Relaxed crystal structures

CdI2 (P63mc), relaxed in r2SCAN+rVV10:
{"group": "P6_3mc", "cell": {"a": 4.246, "c": 55.153}, "sites": [["Cd", "2b", "1/3", "2/3", 0], ["Cd", "2b", "1/3", "2/3", 0.125], ["Cd", "2b", "1/3", "2/3", 0.375], ["Cd", "2b", "1/3", "2/3", 0.75], ["I", "2a", 0, 0, 0.0312], ["I", "2a", 0, 0, 0.1562], ["I", "2a", 0, 0, 0.2812], ["I", "2a", 0, 0, 0.4062], ["I", "2b", "1/3", "2/3", 0.2188], ["I", "2b", "1/3", "2/3", 0.4688], ["I", "2b", "1/3", "2/3", 0.5938], ["I", "2b", "1/3", "2/3", 0.8438]]}

CdClF (P4/nmm), relaxed in r2SCAN+rVV10:
{"group": "P4/nmm", "origin": 2, "cell": {"a": 3.657, "c": 7.37}, "sites": [["Cd", "2c", 0.25, 0.25, 0.1901], ["Cl", "2c", 0.25, 0.25, 0.6581], ["F", "2a", 0.75, 0.25, 0]]}

CdClF (P4/nmm), relaxed in r2SCAN+D4:
{"group": "P4/nmm", "origin": 2, "cell": {"a": 3.652, "c": 7.518}, "sites": [["Cd", "2c", 0.25, 0.25, 0.187], ["Cl", "2c", 0.25, 0.25, 0.6617], ["F", "2a", 0.75, 0.25, 0]]}

CdNbO3Cl (Pnma), relaxed in r2SCAN+rVV10:
{"group": "Pnma", "cell": {"a": 14.23, "b": 3.759, "c": 7.342}, "sites": [["Cd", "4c", 0.1791, 0.25, 0.1279], ["Nb", "4c", 0.5192, 0.25, 0.8092], ["O", "4c", -0.0237, 0.25, 0.395], ["O", "4c", 0.1, 0.25, 0.8739], ["O", "4c", 0.4031, 0.25, 0.7062], ["Cl", "4c", 0.2057, 0.25, 0.4965]]}

MgCdBr4 (R-3m), relaxed in r2SCAN+rVV10:
{"group": "R-3m", "cell": {"a": 3.902, "c": 37.805}, "sites": [["Mg", "3a", 0, 0, 0], ["Cd", "3b", 0, 0, 0.5], ["Br", "6c", 0, 0, 0.1242], ["Br", "6c", 0, 0, 0.2944]]}

BaCdF4 (Cmc21), relaxed in r2SCAN+rVV10:
{"group": "Cmc2_1", "cell": {"a": 4.404, "b": 15.945, "c": 5.656}, "sites": [["Ba", "4a", 0, 0.1653, 0], ["Cd", "4a", 0, 0.4153, 0.0313], ["F", "4a", 0, 0.0923, 0.5186], ["F", "4a", 0, 0.2991, 0.2531], ["F", "4a", 0, 0.3164, 0.7607], ["F", "4a", 0, 0.4544, 0.4211]]}

BaCdF4 (I41/amd), relaxed in r2SCAN+rVV10:
{"group": "I4_1/amd", "origin": 2, "cell": {"a": 5.835, "c": 11.231}, "sites": [["Ba", "4a", 0, 0.75, 0.125], ["Cd", "4b", 0, 0.25, 0.375], ["F", "16f", 0.2824, 0, 0]]}

BaCdF4 (C2/c), relaxed in r2SCAN+rVV10:
{"group": "I2/a", "cell": {"a": 6.081, "b": 12.098, "c": 5.662, "beta": 96.42}, "sites": [["Ba", "4e", 0.25, 0.1164, 0], ["Cd", "4e", 0.25, 0.6575, 0], ["F", "8f", 0.0196, 0.7288, 0.246], ["F", "8f", 0.9061, 0.4651, 0.2433]]}
